Relaxed surfaces of Bi9As3Sb4 (R-3m)

Miller indices refer to the conventional cell with roughly a = 8.8 Å, c = 21.5 Å. A slab's termination, or an adsorbate's site, needn't be the most stable one. Unless it was free, the lattice is the bulk crystal's, which may come from another functional.

A (02-21) slab (9 As, 27 Bi and 12 Sb atoms), relaxed in r2SCAN+rVV10 with the first 16 atoms held:
48
Lattice="8.7873 0 0 -4.3936 14.5796 0 0 0 24.7816" pbc="T T F"
Bi 2.166 2.084 11.029
Bi 6.621 2.084 11.029
Bi 0 9.383 10.977
Bi 4.394 9.391 11.015
Bi 0 0 11.931
Sb 4.394 0 11.931
Sb -2.197 7.29 11.931
Sb 2.197 7.29 11.931
Bi 0 5.188 12.848
Bi -2.228 12.496 12.833
Bi 2.228 12.496 12.833
Bi 4.394 5.197 12.885
As 2.197 3.314 13.805
As 6.59 3.314 13.805
Sb 0 10.604 13.805
As 4.394 10.604 13.805
Bi 4.394 2.819 7.168
Bi -2.261 10.394 7.325
Bi 2.261 10.394 7.325
Bi 0 2.988 7.362
Bi 0 8.434 7.801
Sb 2.159 1.105 8.102
Sb 6.628 1.105 8.102
Sb 4.394 8.49 8.061
Bi 2.096 6.082 9.211
Bi 6.692 6.082 9.211
Bi 4.394 13.204 9.193
Bi 0 13.258 9.255
Sb 4.394 4.24 9.724
As 0 4.301 9.801
As -2.177 11.546 9.829
As 2.177 11.546 9.829
Bi 4.394 1.195 14.945
Bi 0 1.176 15.014
Bi -2.181 8.49 14.994
Bi 2.181 8.49 14.994
Sb 0 6.548 15.544
Sb -2.184 13.836 15.529
Sb 2.184 13.836 15.529
Bi 4.394 6.555 15.671
Bi 2.252 4.044 16.542
Bi 6.536 4.044 16.542
Bi 4.394 11.361 16.542
Bi 0 11.385 16.754
As 4.394 2.45 17.402
As -2.214 9.775 17.423
As 2.214 9.775 17.423
Sb 0 2.403 17.667

A (02-21) slab (9 As, 27 Bi and 12 Sb atoms), relaxed in r2SCAN+rVV10 with the first 16 atoms held:
48
Lattice="8.7873 0 0 -4.3936 14.5796 0 0 0 24.7991" pbc="T T F"
Sb 0 6.628 10.977
Bi 4.394 6.628 10.977
Sb -2.197 13.918 10.977
Sb 2.197 13.918 10.977
Bi 2.228 4.544 11.879
Bi 6.56 4.544 11.879
Bi 0 11.824 11.931
Bi 4.394 11.816 11.894
Sb 0 2.652 12.85
As 4.394 2.652 12.85
As -2.197 9.942 12.85
As 2.197 9.942 12.85
Bi 2.228 0.76 13.822
Bi 6.56 0.76 13.822
Bi 0 8.067 13.807
Bi 4.394 8.059 13.77
Bi 0 0.397 6.991
Sb -2.212 7.526 7.139
Sb 2.212 7.526 7.139
Sb 4.394 0.335 7.152
Bi 4.394 5.705 8.005
Bi 0 5.774 8.101
Bi -2.204 13.148 8.068
Bi 2.204 13.148 8.068
Sb 0 10.735 9.161
As 2.206 3.392 9.331
As 6.581 3.392 9.331
As 4.394 10.699 9.308
Bi 0 1.668 9.726
Bi -2.273 8.921 9.742
Bi 2.273 8.921 9.742
Bi 4.394 1.669 9.788
Sb 2.208 5.793 14.9
Sb 6.579 5.793 14.9
Sb 4.394 13.049 14.906
Bi 0 13.072 15.02
Bi 4.394 3.801 15.412
Bi -2.241 11.043 15.429
Bi 2.241 11.043 15.429
Bi 0 3.899 15.558
As 2.187 1.651 16.612
As 6.6 1.651 16.612
As 0 8.853 16.653
Sb 4.394 8.941 16.866
Bi 0 0.059 17.399
Bi 4.394 0.152 17.541
Bi -2.052 7.169 17.491
Bi 2.052 7.169 17.491

A (01-15) slab (9 As, 27 Bi and 12 Sb atoms), relaxed in r2SCAN+rVV10 with the first 16 atoms held:
48
Lattice="8.7873 0 0 4.3936 14.5739 0 0 0 24.8687" pbc="T T F"
As 2.197 0.664 10.978
As 6.59 0.664 10.978
Sb 4.394 7.951 10.978
Bi 8.787 7.951 10.978
Bi 4.394 2.571 11.845
Bi 8.787 2.595 11.815
Bi 6.621 9.973 12.012
Bi 10.953 9.973 12.012
Sb 2.197 4.64 12.853
Sb 6.59 4.64 12.853
Sb 4.394 11.927 12.853
As 8.787 11.927 12.853
Bi 6.621 13.88 13.693
Bi 10.953 13.88 13.693
Bi 4.394 6.684 13.89
Bi 8.787 6.708 13.86
Bi 4.394 14.329 7.049
Sb 8.787 14.372 7.237
As 2.181 7 7.288
As 6.606 7 7.288
Bi 8.787 8.673 7.928
Bi 4.394 8.61 8.031
Bi 2.183 1.495 8.277
Bi 6.604 1.495 8.277
Sb 4.394 3.875 9.139
As 8.787 3.893 9.298
Sb 6.597 11.153 9.263
Sb 10.977 11.153 9.263
Bi 2.12 5.699 9.713
Bi 6.667 5.699 9.713
Bi 4.394 13.071 9.792
Bi 8.787 13.056 9.875
As 6.602 8.886 14.916
As 10.972 8.886 14.916
Sb 8.787 1.585 14.971
Bi 4.394 1.545 15.079
Bi 8.787 10.658 15.384
Bi 4.394 10.552 15.528
Bi 2.154 3.528 15.606
Bi 6.633 3.528 15.606
As 4.394 5.927 16.68
Sb 6.584 12.913 16.684
Sb 10.991 12.913 16.684
Sb 8.787 5.839 16.869
Bi 2.329 7.653 17.392
Bi 6.459 7.653 17.392
Bi 8.787 0.144 17.524
Bi 4.394 0.05 17.686

A (11-23) slab (9 As, 27 Bi and 12 Sb atoms), relaxed in r2SCAN+rVV10 with the first 16 atoms held:
48
Lattice="8.7904 0 0 4.3921 14.5725 0 0 0 24.8443" pbc="T T F"
As 2.199 0.662 10.977
Sb 6.594 0.662 10.977
As 4.395 7.948 10.977
Bi 8.79 7.948 10.977
Bi 6.521 9.938 11.836
Bi 4.294 2.661 11.888
Bi 8.886 2.62 11.975
Bi 11.06 9.876 11.967
As 2.199 4.636 12.851
Sb 6.594 4.636 12.851
Sb 4.395 11.922 12.851
Sb 8.79 11.922 12.851
Bi 4.302 6.651 13.728
Bi 6.521 13.968 13.735
Bi 8.895 6.611 13.814
Bi 11.06 13.906 13.867
Bi 4.427 14.22 7.022
Sb 2.221 7.085 7.181
As 6.546 7.129 7.331
As 8.722 14.317 7.347
Bi 8.683 8.799 7.989
Bi 6.491 1.362 8.056
Bi 2.257 1.398 8.229
Bi 4.472 8.773 8.26
Sb 4.39 3.871 9.151
Sb 8.785 3.86 9.236
As 6.586 11.21 9.327
Sb 10.975 11.166 9.265
Bi 6.564 5.786 9.747
Bi 2.213 5.744 9.794
Bi 4.48 13.005 9.767
Bi 8.685 13.028 9.796
Sb 6.606 8.824 14.916
Bi 4.404 1.546 15.031
As 8.782 1.653 14.972
As 10.971 8.897 14.964
Bi 2.08 3.506 15.43
Bi 8.869 10.669 15.549
Bi 6.72 3.437 15.573
Bi 4.313 10.654 15.563
Sb 4.34 5.753 16.719
Sb 6.548 12.989 16.678
As 11.061 13.069 16.659
Sb 8.831 5.768 16.891
Bi 8.701 0.255 17.38
Bi 6.55 7.549 17.545
Bi 11.016 7.69 17.454
Bi 4.521 0.011 17.608

A (01-12) slab (6 As, 18 Bi and 8 Sb atoms), relaxed in r2SCAN+rVV10 with the first 16 atoms held:
32
Lattice="8.7873 0 0 0 8.7904 0 0 0 23.9212" pbc="T T F"
Bi 4.394 8.701 10.343
Sb 2.197 2.202 10.41
Sb 6.59 2.202 10.41
Bi 4.394 4.503 10.439
As 2.197 6.598 10.41
As 6.59 6.598 10.41
Bi 0 8.692 10.381
Bi 0 4.494 10.477
Bi 2.166 6.527 13.445
Bi 6.621 6.527 13.445
Bi 0 0.006 13.517
Sb 4.394 0.006 13.517
As 0 4.401 13.517
Sb 4.394 4.401 13.517
Bi 2.166 2.276 13.59
Bi 6.621 2.276 13.59
Bi 4.394 4.372 7.114
Sb 0 8.717 7.255
Bi 2.15 2.352 7.449
Bi 6.637 2.352 7.449
Sb 0 4.379 7.397
As 4.394 8.708 7.511
Bi 2.308 6.847 7.605
Bi 6.48 6.847 7.605
Bi 0 4.58 16.344
As 2.195 2.184 16.438
As 6.592 2.184 16.438
Bi 4.394 0.396 16.485
Sb 2.188 6.587 16.494
Sb 6.599 6.587 16.494
Bi 0 0.429 16.604
Bi 4.394 4.623 16.558
